Relaxed surfaces of YBaRu4As4 (P4/mmm)

Miller indices refer to the conventional cell with roughly a = 4.2 Å, c = 11.3 Å. A slab's termination, or an adsorbate's site, needn't be the most stable one. Unless it was free, the lattice is the bulk crystal's, which may come from another functional.

A (001) slab (8 As, 2 Ba, 8 Ru and 2 Y atoms), relaxed in r2SCAN:
20
Lattice="5.9074 0 0 0 5.9074 0 0 0 26.9967" pbc="T T F"
Ba 2.954 0 8.331
As 0 0 9.712
As 2.954 2.954 9.712
Ru 1.463 1.491 11.028
Ru 4.445 1.491 11.028
Ru 1.463 4.417 11.028
Ru 4.445 4.417 11.028
As 2.954 0 12.153
As 0 2.954 12.203
Y 0 0 13.498
Y 2.954 2.954 13.498
As 2.954 0 14.794
As 0 2.954 14.844
Ru 1.491 1.463 15.968
Ru 4.417 1.463 15.968
Ru 1.491 4.445 15.968
Ru 4.417 4.445 15.968
As 0 0 17.285
As 2.954 2.954 17.285
Ba 0 2.954 18.666

A (103) slab (16 As, 4 Ba, 16 Ru and 4 Y atoms), relaxed in r2SCAN:
40
Lattice="4.1771 0 0 0 16.8048 0 0 0 26.035" pbc="T T F"
Ru 2.089 1.517 8.151
As 2.089 15.942 8.473
As 0 2.454 8.728
Ru 0 10.57 8.657
As 2.089 11.542 8.782
Ba 2.089 5.411 8.938
As 0 8.158 8.856
Y 0 13.78 9.133
Ru 0 0.042 9.423
Ru 2.089 9.015 9.772
Ru 2.089 15.353 10.842
Ru 0 7.416 11.171
As 2.089 12.984 11.267
Ba 2.089 2.176 11.501
As 0 5.006 11.534
Y 0 10.612 11.468
As 0 16.175 11.734
As 2.089 8.177 12.015
Ru 0 13.75 12.166
Ru 2.089 5.824 12.487
Ru 2.089 12.211 13.548
Ru 0 4.285 13.869
As 2.089 9.859 14.02
As 0 1.86 14.301
As 0 13.029 14.501
Ba 2.089 15.859 14.534
Y 0 7.423 14.567
As 2.089 5.051 14.768
Ru 0 10.619 14.864
Ru 2.089 2.683 15.193
Ru 2.089 9.021 16.263
Ru 0 1.188 16.612
Y 0 4.255 16.902
Ba 2.089 12.624 17.098
As 0 9.878 17.179
As 2.089 6.494 17.253
As 0 15.581 17.307
Ru 0 7.465 17.378
As 2.089 2.093 17.562
Ru 2.089 16.518 17.884

A (112) slab (16 As, 4 Ba, 16 Ru and 4 Y atoms), relaxed in r2SCAN:
40
Lattice="5.9074 0 0 0 12.6595 0 0 0 25.3623" pbc="T T F"
As 0 3.179 7.937
As 0 10.239 8.084
Ba 2.954 5.024 8.502
Ru 1.546 1.585 8.826
Ru 4.361 1.585 8.826
Y 2.954 11.508 8.877
Ru 1.493 8.639 9.034
Ru 4.414 8.639 9.034
As 0 12.521 9.373
As 0 6.774 9.513
As 2.954 2.024 10.669
As 2.954 8.827 10.867
Y 0 9.92 11.236
Ru 1.452 0.136 11.297
Ru 4.455 0.136 11.297
Ba 0 3.608 11.308
Ru 1.476 7.04 11.443
Ru 4.431 7.04 11.443
As 2.954 11.131 12.059
As 2.954 5.237 12.156
As 0 0.531 13.206
As 0 7.297 13.303
Ru 1.477 11.387 13.92
Ru 4.43 11.387 13.92
Ba 2.954 2.16 14.054
Ru 1.501 5.632 14.065
Ru 4.406 5.632 14.065
Y 2.954 8.507 14.126
As 0 9.601 14.495
As 0 3.744 14.694
As 2.954 11.654 15.849
As 2.954 5.906 15.989
Ru 1.46 9.788 16.328
Ru 4.447 9.788 16.328
Ru 1.407 4.183 16.536
Ru 4.5 4.183 16.536
Y 0 6.92 16.486
Ba 0 0.744 16.86
As 2.954 8.189 17.278
As 2.954 2.589 17.425

A (101) slab (12 As, 3 Ba, 12 Ru and 3 Y atoms), relaxed in r2SCAN:
30
Lattice="4.1771 0 0 0 11.9505 0 0 0 26.624" pbc="T T F"
As 2.089 0.195 7.887
As 0 7.462 8.007
Ru 0 1.256 8.375
Ru 2.089 8.29 8.687
Ba 2.089 4.772 9.273
Y 0 10.412 9.286
Ru 2.089 0.837 10.235
Ru 0 7.47 10.526
As 0 2.066 10.618
As 2.089 8.543 10.994
As 2.089 11.047 11.835
As 0 5.492 11.972
Ru 0 0.187 12.234
Ru 2.089 6.655 12.433
Ba 2.089 3.055 13.312
Y 0 9.03 13.312
Ru 2.089 11.406 14.191
Ru 0 5.923 14.39
As 0 0.619 14.652
As 2.089 7.014 14.789
As 2.089 9.518 15.63
As 0 4.044 16.006
Ru 0 10.591 16.098
Ru 2.089 5.273 16.389
Y 0 7.649 17.338
Ba 2.089 1.338 17.351
Ru 2.089 9.771 17.937
Ru 0 4.854 18.249
As 0 10.598 18.617
As 2.089 5.916 18.737

A (102) slab (16 As, 4 Ba, 16 Ru and 4 Y atoms), relaxed in r2SCAN with the first 14 atoms held:
40
Lattice="4.1771 0 0 0 13.97 0 0 0 28.9757" pbc="T T F"
As 0 11.979 12.385
As 2.089 8.776 12.601
Ru 0 9.703 13.292
Y 0 6.476 13.49
Ru 0 3.249 13.688
As 2.089 4.176 14.38
As 0 0.973 14.596
Ru 2.089 8.454 14.966
Ba 2.089 12.212 15.164
Ru 2.089 2 15.362
As 0 9.481 15.733
As 2.089 6.278 15.949
Ru 0 7.205 16.64
Y 0 3.978 16.838
As 0 6.503 7.934
Ru 2.089 13.558 8.509
Ba 2.089 3.596 8.575
Ru 2.089 7.07 8.848
As 0 0.593 8.946
As 2.089 11.276 9.211
Y 0 8.999 9.857
Ru 0 12.283 10.002
Ru 0 5.808 10.399
As 2.089 6.692 11.128
As 0 3.512 11.239
Ru 2.089 10.958 11.625
Ba 2.089 0.737 11.718
Ru 2.089 4.489 12.029
Ru 0 0.682 16.983
As 2.089 1.64 17.726
As 0 12.367 17.948
Ru 2.089 5.907 18.301
Ba 2.089 9.581 18.555
Ru 2.089 13.399 18.633
As 0 6.925 19.053
Ru 0 4.596 19.65
As 2.089 3.66 19.758
Y 0 1.403 19.981
Ru 0 12.551 20.327
As 2.089 13.514 21.078

A (113) slab (40 As, 10 Ba, 40 Ru and 10 Y atoms), relaxed in r2SCAN:
100
Lattice="11.8147 0 0 2.9537 14.2788 0 0 0 27.3806" pbc="T T F"
Ba 11.814 3.82 7.751
As 3.161 7.936 8.137
As 8.645 7.925 8.136
Ru 4.548 6.134 8.908
Ru 7.26 6.123 8.904
Ru 1.644 6.221 8.875
Ru 10.168 6.214 8.873
As 3.049 4.212 9.02
As 8.763 4.205 9.018
As 2.925 13.42 9.029
As 8.89 13.353 9.046
Y 11.825 8.911 9.178
Y 5.899 9.004 9.176
Ru 10.424 11.615 9.61
Ru 13.211 11.662 9.611
Ru 4.494 11.718 9.663
Ru 7.315 11.672 9.662
As 2.97 9.893 9.872
As 8.845 9.852 9.875
Ba 3.038 0.811 9.981
Ba 8.782 0.802 9.97
As 11.813 5.955 10.542
As 5.907 5.997 10.815
Ru 1.489 4.109 10.926
Ru 10.325 4.107 10.925
Ru 4.433 4.133 11.014
Ru 7.381 4.132 11.013
As 11.814 2.188 11.205
As 5.908 2.217 11.331
Y 2.958 7.009 11.278
Y 8.856 7.002 11.279
As 11.811 11.741 11.515
As 5.911 11.786 11.547
Ru 4.409 9.825 11.828
Ru 7.407 9.816 11.833
Ru 10.313 9.785 11.806
Ru 13.315 9.794 11.801
As 11.816 7.996 12.244
As 5.906 8.064 12.345
Ba 2.947 13.195 12.451
Ba 8.868 13.184 12.488
As 2.92 4.089 12.855
As 8.894 4.09 12.855
Ru 1.478 2.223 13.169
Ru 10.338 2.227 13.169
Ru 4.425 2.278 13.262
Ru 7.389 2.282 13.261
As 2.971 0.353 13.616
As 8.844 0.355 13.609
Y 11.815 5.123 13.586
Y 5.907 5.105 13.795
As 2.937 9.875 13.765
As 8.878 9.873 13.772
Ru 10.333 7.946 14.119
Ru 13.297 7.95 14.118
Ru 4.429 8.005 14.212
Ru 7.384 8.001 14.212
As 2.988 6.139 14.525
As 8.828 6.138 14.526
Ba 5.914 11.312 14.93
Ba 11.808 11.323 14.892
As 11.817 2.164 15.036
As 5.906 2.232 15.137
Ru 10.315 0.412 15.548
Ru 1.499 0.403 15.553
Ru 4.407 0.434 15.579
Ru 7.409 0.442 15.575
As 2.95 12.721 15.834
As 8.865 12.766 15.865
As 11.814 8.011 16.05
Y 2.949 3.219 16.103
Y 8.866 3.225 16.102
As 5.908 8.04 16.176
Ru 1.475 6.095 16.367
Ru 10.341 6.096 16.368
Ru 4.418 6.119 16.455
Ru 7.397 6.121 16.456
As 11.815 4.231 16.566
As 5.909 4.273 16.838
Ba 2.869 9.417 17.4
Ba 8.941 9.426 17.411
As 2.938 0.335 17.509
As 8.877 0.376 17.505
Ru 4.367 12.789 17.718
Ru 13.361 12.835 17.719
Ru 7.465 12.845 17.77
Ru 10.251 12.892 17.771
Y 11.823 1.224 18.205
Y 5.897 1.317 18.203
As 11.786 11.154 18.335
As 2.858 6.016 18.361
As 8.959 6.023 18.362
As 5.936 11.087 18.352
Ru 4.263 4.007 18.506
Ru 7.554 4.014 18.508
Ru 1.36 4.094 18.473
Ru 10.462 4.104 18.477
As 2.746 2.292 19.244
As 9.077 2.303 19.245
Ba 5.909 6.408 19.63

A (213) slab (28 As, 7 Ba, 28 Ru and 7 Y atoms), relaxed in r2SCAN:
70
Lattice="9.3404 0 0 -1.8681 12.5209 0 0 0 26.9548" pbc="T T F"
As 8.471 0.23 8.197
Ru -0.716 11.378 8.157
Ru 0.158 4.183 8.447
As 7.537 5.59 8.401
Ba 1.119 7.747 8.421
As 3.639 10.131 8.45
As 4.69 3.258 8.509
Y 1.857 1.551 8.676
Ru 1.788 11.491 8.916
Ru 2.818 4.524 9.223
Ru 4.717 11.957 9.554
As 4.694 0.92 9.846
Y 7.565 2.598 9.805
Ru 5.622 5.071 9.822
Ba 6.441 8.681 9.838
As 3.744 6.605 10.105
As -0.029 10.772 10.301
Ru 7.421 12.38 10.428
As 0.95 4.021 10.593
Ru 8.408 5.53 10.671
Ru 2.841 0.286 11.313
Ru 1.886 5.982 11.565
As 0.934 1.65 11.661
Y 3.784 3.322 11.681
As 0.008 7.51 11.756
Ba 2.831 9.591 11.784
As 5.573 11.648 11.804
As 6.532 4.924 12.035
Ru 5.603 0.706 12.076
Ru 4.665 6.373 12.363
Ru 8.389 1.088 12.958
Ru 7.45 6.835 13.119
As 6.54 2.578 13.191
As 5.569 8.38 13.416
Y 0 4.181 13.477
Ba -0.934 10.441 13.477
As 1.903 12.503 13.539
Ru 1.891 1.526 13.836
As 2.8 5.783 13.764
Ru 0.951 7.273 13.997
Ru 4.675 1.988 14.592
As 2.809 3.438 14.92
Ru 3.738 7.656 14.879
As -0.008 0.851 15.199
As 1.899 9.234 15.15
Ba 4.641 11.291 15.171
Y 5.556 5.039 15.274
As -0.934 6.712 15.294
Ru 7.454 2.379 15.39
Ru 6.499 8.076 15.642
Ru 0.932 2.832 16.284
As 8.39 4.34 16.361
Ru 0.051 8.502 16.527
As 7.501 10.11 16.654
As 5.597 1.757 16.85
Ru 3.719 3.29 17.133
Y 1.776 5.763 17.15
As 4.647 7.441 17.109
Ba 1.031 12.201 17.117
Ru 2.756 8.926 17.401
Ru 6.523 3.837 17.731
Ru 5.684 9.391 18.038
Y 7.483 6.81 18.278
As 4.65 5.103 18.446
Ba 8.222 0.614 18.534
Ru -0.158 4.178 18.508
As 3.833 10.751 18.505
As 1.803 2.772 18.554
As 0.87 8.131 18.758
Ru -1.152 9.505 18.798

A (203) slab (24 As, 6 Ba, 24 Ru and 6 Y atoms), relaxed in r2SCAN with the first 24 atoms held:
60
Lattice="4.1771 0 0 0 25.6613 0 0 0 27.9262" pbc="T T F"
Ba 2.089 15.676 11.816
As 2.089 7.606 12.087
Ru 2.089 11.925 12.11
Ru 0 24.755 12.11
As 0 4.459 12.719
As 0 13.043 12.736
Y 0 21.582 12.727
Ru 2.089 5.577 13.345
Ru 0 18.408 13.345
As 2.089 9.896 13.368
Ba 2.089 1.826 13.639
Ru 0 10.905 13.932
As 2.089 19.417 13.909
Ru 2.089 23.735 13.932
Y 0 7.731 14.55
As 0 16.269 14.541
As 0 24.854 14.558
Ru 0 4.557 15.167
Ru 2.089 17.388 15.167
As 2.089 21.706 15.19
Ba 2.089 13.636 15.461
As 2.089 5.566 15.732
Ru 2.089 9.885 15.755
Ru 0 22.715 15.755
As 2.089 25.421 7.929
Ru 0 0.818 8.559
As 0 6.943 9
Y 0 23.708 9.249
As 2.089 11.731 9.695
Ru 2.089 7.665 9.788
Ba 2.089 4.165 9.912
As 2.089 21.492 9.864
Ru 0 20.562 10
Ru 2.089 0.16 10.338
Ru 0 12.685 10.369
Y 0 9.711 10.694
As 0 1.27 10.897
As 0 18.338 10.934
Ru 0 6.6 11.519
Ru 2.089 19.464 11.528
As 2.089 23.737 11.528
As 0 2.426 16.425
As 0 10.972 16.376
Y 0 19.601 16.7
As 2.089 7.838 16.95
Ru 0 16.274 16.935
Ru 2.089 3.578 17.02
Ba 2.089 25.142 17.379
Ru 0 8.828 17.545
Ru 2.089 21.636 17.479
As 2.089 17.379 17.596
As 0 14.141 18.225
As 0 22.335 18.295
Y 0 5.748 18.389
Ru 2.089 15.189 18.558
Ru 0 2.814 18.773
Ba 2.089 11.281 19.033
Ru 2.089 7.783 19.265
As 2.089 3.771 19.441
As 0 8.494 20.059
